Relaxed structures from a DFT study of the reaction SiHCl3(g) → SiHCl2* + Cl* (dissociative adsorption) at the two atoms of one dimer (bare Si and bare Si) on otherwise H-covered Si(001)-2×1, with one Sn atom just under the site

They can include metastable forms and reference structures, such as a clean host or a free molecule. Learned potentials proposed many of the starting structures, and made any amorphous part.

A slab (Cl3H47Si112Sn), relaxed in r2SCAN+rVV10 with the first 64 atoms held:
163
Lattice="15.3748 0 0 0 15.3748 0 0 0 27.5" pbc="T T F"
H 1.922 0.789 6
H 5.766 0.789 6
H 9.609 0.789 6
H 13.453 0.789 6
H 1.922 3.055 6
H 5.766 3.055 6
H 9.609 3.055 6
H 13.453 3.055 6
H 1.922 4.633 6
H 5.766 4.633 6
H 9.609 4.633 6
H 13.453 4.633 6
H 1.922 6.899 6
H 5.766 6.899 6
H 9.609 6.899 6
H 13.453 6.899 6
H 1.922 8.476 6
H 5.766 8.476 6
H 9.609 8.476 6
H 13.453 8.476 6
H 1.922 10.742 6
H 5.766 10.742 6
H 9.609 10.742 6
H 13.453 10.742 6
H 1.922 12.32 6
H 5.766 12.32 6
H 9.609 12.32 6
H 13.453 12.32 6
H 1.922 14.586 6
H 5.766 14.586 6
H 9.609 14.586 6
H 13.453 14.586 6
Si 1.922 1.922 6.968
Si 5.766 1.922 6.968
Si 9.609 1.922 6.968
Si 13.453 1.922 6.968
Si 1.922 5.766 6.968
Si 5.766 5.766 6.968
Si 9.609 5.766 6.968
Si 13.453 5.766 6.968
Si 1.922 9.609 6.968
Si 5.766 9.609 6.968
Si 9.609 9.609 6.968
Si 13.453 9.609 6.968
Si 1.922 13.453 6.968
Si 5.766 13.453 6.968
Si 9.609 13.453 6.968
Si 13.453 13.453 6.968
Si 0 1.922 8.327
Si 3.844 1.922 8.327
Si 7.687 1.922 8.327
Si 11.531 1.922 8.327
Si 0 5.766 8.327
Si 3.844 5.766 8.327
Si 7.687 5.766 8.327
Si 11.531 5.766 8.327
Si 0 9.609 8.327
Si 3.844 9.609 8.327
Si 7.687 9.609 8.327
Si 11.531 9.609 8.327
Si 0 13.453 8.327
Si 3.844 13.453 8.327
Si 7.687 13.453 8.327
Si 11.531 13.453 8.327
Si 3.881 0.002 9.686
Si 7.655 0.001 9.685
Si 11.566 0 9.681
Si 15.348 -0.001 9.681
Si 3.872 3.84 9.683
Si 7.656 3.847 9.691
Si 11.569 3.84 9.679
Si 15.338 3.843 9.683
Si 3.868 7.692 9.682
Si 7.651 7.683 9.694
Si 11.553 7.689 9.687
Si 15.335 7.688 9.683
Si 3.887 11.528 9.69
Si 7.653 11.532 9.682
Si 11.571 11.532 9.677
Si 15.351 11.532 9.681
Si 9.615 11.539 10.939
Si 1.926 -0.001 10.96
Si 9.613 0.002 10.955
Si 1.915 3.84 10.956
Si 9.623 3.838 10.954
Si 1.911 7.691 10.958
Si 9.607 7.683 10.978
Si 1.929 11.53 10.959
Si 5.769 0.006 11.133
Si 5.757 3.839 11.127
Si 13.45 3.845 11.13
Si 5.749 7.702 11.127
Si 13.443 7.684 11.125
Si 5.777 11.519 11.143
Si 13.462 11.536 11.114
Si 13.459 15.368 11.116
Si 1.925 1.922 12.276
Si 9.617 1.921 12.274
Si 1.867 5.764 12.265
Si 9.626 5.75 12.284
Si 1.926 9.61 12.278
Si 9.583 9.627 12.27
Si 1.927 13.452 12.275
Si 9.614 13.453 12.263
Si 5.774 1.927 12.546
Si 13.465 1.911 12.514
Si 5.642 5.771 12.494
Si 13.441 5.769 12.54
Si 13.469 9.614 12.508
Si 5.768 13.454 12.526
Si 13.46 13.45 12.523
Si 5.795 9.6 12.569
Si 11.443 1.899 13.748
Si 11.442 9.66 13.733
Si 0.109 1.916 13.765
Si 3.734 1.924 13.776
Si 7.818 1.894 13.782
Si 11.432 5.724 13.808
Si 0.083 5.765 13.782
Si 3.659 5.764 13.752
Si 0.109 9.614 13.769
Si 3.74 9.607 13.773
Si 7.836 9.585 13.834
Si 11.427 13.446 13.757
Si 0.113 13.451 13.766
Si 3.738 13.451 13.771
Si 7.802 13.452 13.753
Sn 7.72 5.835 14.016
Si 10.487 7.727 14.6
Si 0.697 3.837 14.993
Si 3.104 3.844 14.991
Si 10.857 3.778 15.023
Si 0.711 7.692 14.984
Si 3.113 7.688 14.986
Si 0.718 11.533 14.991
Si 3.127 11.529 14.992
Si 10.794 11.542 14.988
Si 8.389 11.551 14.98
Si 8.416 15.348 14.978
Si 0.718 15.372 14.988
Si 3.126 15.373 14.991
Si 10.824 15.363 14.979
Si 8.468 3.67 15.169
Si 8.344 7.906 15.453
H 3.659 -0.001 16.386
H 0.154 3.832 16.385
H 11.5 3.756 16.369
H 3.646 3.869 16.381
H 13.276 5.897 16.428
H 0.196 7.7 16.384
H 3.648 7.663 16.379
H 0.177 11.531 16.383
H 3.659 11.532 16.387
H 11.358 11.519 16.37
H 7.871 11.569 16.38
H 0.178 15.372 16.38
H 7.88 15.355 16.371
H 11.367 15.368 16.37
H 8.029 3.501 16.585
Cl 12.694 8.607 17.193
Si 12.958 6.638 17.656
Cl 11.228 5.947 18.457
Cl 14.467 6.442 18.994

A slab (Cl3H47Si112Sn), relaxed in r2SCAN+rVV10 with the first 64 atoms held:
163
Lattice="15.3748 0 0 0 15.3748 0 0 0 27.5" pbc="T T F"
H 1.922 0.789 6
H 5.766 0.789 6
H 9.609 0.789 6
H 13.453 0.789 6
H 1.922 3.055 6
H 5.766 3.055 6
H 9.609 3.055 6
H 13.453 3.055 6
H 1.922 4.633 6
H 5.766 4.633 6
H 9.609 4.633 6
H 13.453 4.633 6
H 1.922 6.899 6
H 5.766 6.899 6
H 9.609 6.899 6
H 13.453 6.899 6
H 1.922 8.476 6
H 5.766 8.476 6
H 9.609 8.476 6
H 13.453 8.476 6
H 1.922 10.742 6
H 5.766 10.742 6
H 9.609 10.742 6
H 13.453 10.742 6
H 1.922 12.32 6
H 5.766 12.32 6
H 9.609 12.32 6
H 13.453 12.32 6
H 1.922 14.586 6
H 5.766 14.586 6
H 9.609 14.586 6
H 13.453 14.586 6
Si 1.922 1.922 6.968
Si 5.766 1.922 6.968
Si 9.609 1.922 6.968
Si 13.453 1.922 6.968
Si 1.922 5.766 6.968
Si 5.766 5.766 6.968
Si 9.609 5.766 6.968
Si 13.453 5.766 6.968
Si 1.922 9.609 6.968
Si 5.766 9.609 6.968
Si 9.609 9.609 6.968
Si 13.453 9.609 6.968
Si 1.922 13.453 6.968
Si 5.766 13.453 6.968
Si 9.609 13.453 6.968
Si 13.453 13.453 6.968
Si 0 1.922 8.327
Si 3.844 1.922 8.327
Si 7.687 1.922 8.327
Si 11.531 1.922 8.327
Si 0 5.766 8.327
Si 3.844 5.766 8.327
Si 7.687 5.766 8.327
Si 11.531 5.766 8.327
Si 0 9.609 8.327
Si 3.844 9.609 8.327
Si 7.687 9.609 8.327
Si 11.531 9.609 8.327
Si 0 13.453 8.327
Si 3.844 13.453 8.327
Si 7.687 13.453 8.327
Si 11.531 13.453 8.327
Si 3.882 0.002 9.686
Si 7.657 0.001 9.686
Si 11.566 0 9.682
Si 15.348 -0.001 9.682
Si 3.871 3.841 9.683
Si 7.652 3.846 9.688
Si 11.567 3.84 9.678
Si 15.337 3.843 9.682
Si 3.868 7.692 9.681
Si 7.65 7.685 9.693
Si 11.554 7.69 9.686
Si 15.336 7.689 9.682
Si 3.889 11.528 9.69
Si 7.657 11.53 9.686
Si 11.571 11.532 9.678
Si 15.352 11.532 9.681
Si 9.617 3.832 10.95
Si 9.619 11.533 10.947
Si 1.927 0 10.959
Si 9.614 0.001 10.958
Si 1.913 3.842 10.957
Si 1.911 7.691 10.957
Si 9.606 7.682 10.975
Si 1.93 11.53 10.959
Si 5.77 0.006 11.133
Si 5.754 3.84 11.128
Si 13.449 3.845 11.127
Si 5.747 7.702 11.127
Si 13.444 7.685 11.122
Si 5.777 11.518 11.145
Si 13.462 11.538 11.114
Si 13.459 15.369 11.117
Si 1.926 1.922 12.275
Si 9.619 1.922 12.279
Si 9.618 5.745 12.269
Si 1.863 5.766 12.266
Si 1.928 9.609 12.277
Si 9.589 9.618 12.28
Si 1.928 13.453 12.275
Si 9.615 13.451 12.267
Si 5.774 1.928 12.547
Si 13.466 1.913 12.514
Si 5.638 5.773 12.495
Si 13.442 5.77 12.533
Si 13.472 9.615 12.506
Si 5.769 13.454 12.527
Si 13.46 13.452 12.524
Si 5.795 9.598 12.57
Si 11.453 9.663 13.749
Si 0.11 1.917 13.764
Si 3.733 1.925 13.776
Si 7.818 1.896 13.784
Si 11.446 1.906 13.756
Si 11.422 5.73 13.778
Si 0.078 5.766 13.781
Si 3.654 5.768 13.755
Si 0.112 9.614 13.766
Si 3.738 9.605 13.777
Si 7.836 9.584 13.835
Si 11.429 13.45 13.761
Si 0.114 13.453 13.765
Si 3.739 13.452 13.771
Si 7.802 13.453 13.755
Sn 7.72 5.846 14.01
Si 10.502 7.726 14.611
Si 3.126 -0.001 14.99
Si 0.694 3.839 14.991
Si 3.101 3.845 14.99
Si 10.859 3.797 15.017
Si 0.694 7.692 14.993
Si 3.1 7.689 14.993
Si 0.719 11.534 14.988
Si 3.128 11.53 14.991
Si 10.794 11.548 14.996
Si 8.389 11.55 14.98
Si 8.417 15.35 14.98
Si 0.718 15.373 14.987
Si 10.824 15.368 14.983
Si 8.469 3.679 15.162
Si 8.342 7.91 15.46
H 3.659 -0.001 16.385
H 0.151 3.83 16.383
H 11.497 3.807 16.368
H 3.643 3.869 16.38
H 0.153 7.702 16.384
H 3.641 7.663 16.384
H 0.178 11.531 16.38
H 3.658 11.534 16.387
H 11.355 11.525 16.379
H 7.87 11.566 16.38
H 0.179 15.373 16.379
H 7.881 15.356 16.374
H 11.366 15.369 16.375
H 8.037 3.511 16.581
Cl 12.181 7.525 17.229
H 9.872 5.807 17.345
Si 10.797 6.439 18.291
Cl 11.782 5.024 19.358
Cl 9.803 7.683 19.536

A slab (Cl3H47Si112Sn), relaxed in r2SCAN+rVV10 with the first 64 atoms held:
163
Lattice="15.3748 0 0 0 15.3748 0 0 0 27.5" pbc="T T F"
H 1.922 0.789 6
H 5.766 0.789 6
H 9.609 0.789 6
H 13.453 0.789 6
H 1.922 3.055 6
H 5.766 3.055 6
H 9.609 3.055 6
H 13.453 3.055 6
H 1.922 4.633 6
H 5.766 4.633 6
H 9.609 4.633 6
H 13.453 4.633 6
H 1.922 6.899 6
H 5.766 6.899 6
H 9.609 6.899 6
H 13.453 6.899 6
H 1.922 8.476 6
H 5.766 8.476 6
H 9.609 8.476 6
H 13.453 8.476 6
H 1.922 10.742 6
H 5.766 10.742 6
H 9.609 10.742 6
H 13.453 10.742 6
H 1.922 12.32 6
H 5.766 12.32 6
H 9.609 12.32 6
H 13.453 12.32 6
H 1.922 14.586 6
H 5.766 14.586 6
H 9.609 14.586 6
H 13.453 14.586 6
Si 1.922 1.922 6.968
Si 5.766 1.922 6.968
Si 9.609 1.922 6.968
Si 13.453 1.922 6.968
Si 1.922 5.766 6.968
Si 5.766 5.766 6.968
Si 9.609 5.766 6.968
Si 13.453 5.766 6.968
Si 1.922 9.609 6.968
Si 5.766 9.609 6.968
Si 9.609 9.609 6.968
Si 13.453 9.609 6.968
Si 1.922 13.453 6.968
Si 5.766 13.453 6.968
Si 9.609 13.453 6.968
Si 13.453 13.453 6.968
Si 0 1.922 8.327
Si 3.844 1.922 8.327
Si 7.687 1.922 8.327
Si 11.531 1.922 8.327
Si 0 5.766 8.327
Si 3.844 5.766 8.327
Si 7.687 5.766 8.327
Si 11.531 5.766 8.327
Si 0 9.609 8.327
Si 3.844 9.609 8.327
Si 7.687 9.609 8.327
Si 11.531 9.609 8.327
Si 0 13.453 8.327
Si 3.844 13.453 8.327
Si 7.687 13.453 8.327
Si 11.531 13.453 8.327
Si 3.882 0.002 9.686
Si 7.657 0.001 9.687
Si 11.566 0 9.682
Si 15.348 -0.001 9.682
Si 3.871 3.841 9.683
Si 7.651 3.846 9.688
Si 11.567 3.84 9.678
Si 15.338 3.843 9.682
Si 3.868 7.692 9.681
Si 7.649 7.684 9.693
Si 11.554 7.69 9.686
Si 15.336 7.689 9.682
Si 3.889 11.527 9.691
Si 7.656 11.53 9.685
Si 11.571 11.532 9.678
Si 15.353 11.532 9.681
Si 9.616 3.831 10.949
Si 9.618 11.535 10.946
Si 1.927 0 10.959
Si 9.614 0.002 10.959
Si 1.913 3.841 10.957
Si 1.911 7.691 10.957
Si 9.605 7.683 10.973
Si 1.93 11.53 10.96
Si 5.77 0.007 11.133
Si 5.755 3.84 11.13
Si 13.45 3.844 11.127
Si 5.747 7.701 11.128
Si 13.444 7.685 11.122
Si 5.778 11.518 11.146
Si 13.463 11.538 11.114
Si 13.459 15.37 11.117
Si 1.926 1.922 12.276
Si 9.62 1.922 12.279
Si 9.614 5.745 12.266
Si 1.864 5.766 12.266
Si 1.927 9.609 12.278
Si 9.586 9.619 12.277
Si 1.929 13.453 12.275
Si 9.616 13.451 12.266
Si 5.774 1.928 12.548
Si 13.466 1.913 12.515
Si 5.639 5.773 12.497
Si 13.443 5.77 12.533
Si 13.472 9.616 12.506
Si 5.769 13.454 12.527
Si 13.46 13.452 12.524
Si 5.796 9.598 12.572
Si 11.45 9.663 13.742
Si 0.11 1.917 13.765
Si 3.733 1.926 13.777
Si 7.818 1.896 13.784
Si 11.446 1.906 13.756
Si 11.419 5.728 13.771
Si 0.079 5.766 13.781
Si 3.654 5.768 13.756
Si 0.111 9.614 13.768
Si 3.738 9.605 13.777
Si 7.837 9.582 13.839
Si 11.429 13.449 13.761
Si 0.114 13.453 13.765
Si 3.739 13.452 13.771
Si 7.802 13.454 13.754
Sn 7.722 5.848 14.013
Si 10.504 7.724 14.607
Si 3.127 -0.001 14.991
Si 0.692 3.839 14.993
Si 3.1 3.845 14.991
Si 10.859 3.798 15.017
Si 0.695 7.692 14.992
Si 3.101 7.689 14.992
Si 0.719 11.534 14.989
Si 3.128 11.53 14.991
Si 10.795 11.546 14.995
Si 8.389 11.552 14.981
Si 8.417 15.35 14.98
Si 0.718 15.373 14.988
Si 10.824 15.367 14.984
Si 8.469 3.679 15.163
Si 8.343 7.909 15.468
H 3.659 -0.001 16.386
H 0.146 3.832 16.383
H 11.499 3.812 16.367
H 3.643 3.869 16.382
H 0.156 7.703 16.385
H 3.64 7.663 16.384
H 0.179 11.534 16.381
H 3.659 11.534 16.386
H 11.357 11.521 16.378
H 7.87 11.57 16.38
H 0.179 15.372 16.38
H 7.88 15.355 16.373
H 11.365 15.367 16.375
H 8.037 3.513 16.583
Cl 12.249 7.561 17.078
H 9.976 5.824 17.432
Si 10.959 6.503 18.282
Cl 12.049 5.151 19.325
Cl 10.05 7.792 19.546
